Relaxed surfaces of Si4V (C222)

Miller indices refer to the conventional cell with roughly a = 4.5 Å, b = 7.7 Å, c = 12.4 Å. A slab's termination, or an adsorbate's site, needn't be the most stable one. Unless it was free, the lattice is the bulk crystal's, which may come from another functional.

A (001) slab (12 Si and 3 V atoms), relaxed in r2SCAN with the first 6 atoms held:
15
Lattice="4.3824 0 0 -2.1912 3.8331 0 0 0 25.4594" pbc="T T F"
Si 1.096 0.671 11.686
Si 1.095 3.162 11.686
V -1.096 1.917 11.77
V 2.191 0 13.87
Si 0 1.236 13.87
Si 2.191 2.597 13.87
Si -0.084 1.254 7.484
Si 2.275 2.579 7.484
Si 3.198 0.691 9.58
Si -1.007 3.142 9.58
V 1.096 1.917 15.927
Si 3.283 0.668 16.073
Si -1.092 3.165 16.073
Si 1.115 0.67 18.178
Si 1.076 3.163 18.178
